Relaxed point defects in CaHfO3 (Pnma)

Each is one defect in a periodic cell, named by the atoms that it adds and removes. Nearby atoms may have rearranged, and its site needn't be the most stable one. Unless it was free, the lattice is the bulk crystal's, which may come from another functional.

One O vacancy (Ca16Hf16O47), relaxed in PBEsol:
79
Lattice="0 0 11.0652 -5.717 7.9389 5.5326 0 -15.8779 -11.0652" pbc="T T T"
Hf -2.849 -11.918 -8.3
O -1.656 -11.459 -6.657
O -0.215 -13.901 -6.11
Ca -3.143 -9.939 -5.619
Hf -5.707 -7.943 -5.533
O -4 -7.501 -4.437
O -1.149 -12.37 -3.87
O -1.137 -7.51 -3.857
O -2.623 -9.933 -3.365
Hf -2.855 -7.953 -2.768
Ca -5.431 -5.968 -2.841
Hf -2.859 -3.979 -2.753
Ca -0.28 -9.929 -2.697
O -3.071 -5.959 -2.197
O -4.563 -8.395 -1.668
O -1.703 -11.463 -1.105
O -1.71 -8.399 -1.099
O -1.708 -3.528 -1.095
O -0.213 -13.899 -0.583
O -0.235 -5.958 -0.586
Ca -3.141 -9.932 -0.07
Hf -0.004 -11.91 0.009
Hf -0.008 -7.941 0.002
Hf -5.7 -3.987 0.012
Ca -3.107 -1.957 -0.039
Hf -5.713 -0.005 -0.001
Ca -2.589 -5.934 0.062
O -5.466 -2.007 0.55
O -4.003 -7.493 1.101
O -4.021 -4.432 1.128
O -3.999 0.428 1.098
O -1.177 -12.393 1.641
O -1.146 -7.492 1.674
O -1.147 -4.415 1.679
O -1.153 0.424 1.664
O -2.627 -9.931 2.182
O -2.631 -1.995 2.214
Ca -5.425 -5.965 2.697
Ca -5.422 1.974 2.696
Hf -2.854 -7.943 2.768
Hf -2.855 -3.981 2.786
Ca -0.291 -1.991 2.842
Hf -2.856 -0.004 2.779
Ca -0.29 -9.91 2.851
O -3.083 -5.965 3.371
O -3.081 1.978 3.365
O -4.564 -8.399 3.863
O -4.565 -3.524 3.878
O -4.573 -0.45 3.865
O -4.552 4.413 3.878
O -1.708 -8.395 4.44
O -1.707 -0.45 4.445
O -1.716 -3.536 4.461
O -0.229 -5.959 4.958
Ca -3.159 -1.985 5.466
Hf -5.714 3.96 5.539
Ca -2.566 -5.955 5.62
Ca -2.559 1.967 5.617
O -5.504 -1.987 6.123
O -5.493 5.947 6.121
O -4.003 0.433 6.623
O -4.003 3.513 6.629
O -4.015 -4.411 6.66
O -1.139 -4.419 7.22
O -1.15 0.437 7.2
O -2.652 -2.001 7.727
Ca -5.423 1.974 8.236
Hf -2.86 -0.007 8.3
Hf -2.859 3.965 8.3
Ca -0.29 -1.997 8.383
O -3.077 1.98 8.883
O -4.579 -0.419 9.384
O -4.566 4.408 9.401
O -1.697 -0.445 9.958
Ca -2.561 1.976 11.144
Hf -5.715 3.965 11.075
Hf -5.71 7.93 11.07
O -5.483 5.947 11.661
O -4.008 3.51 12.171
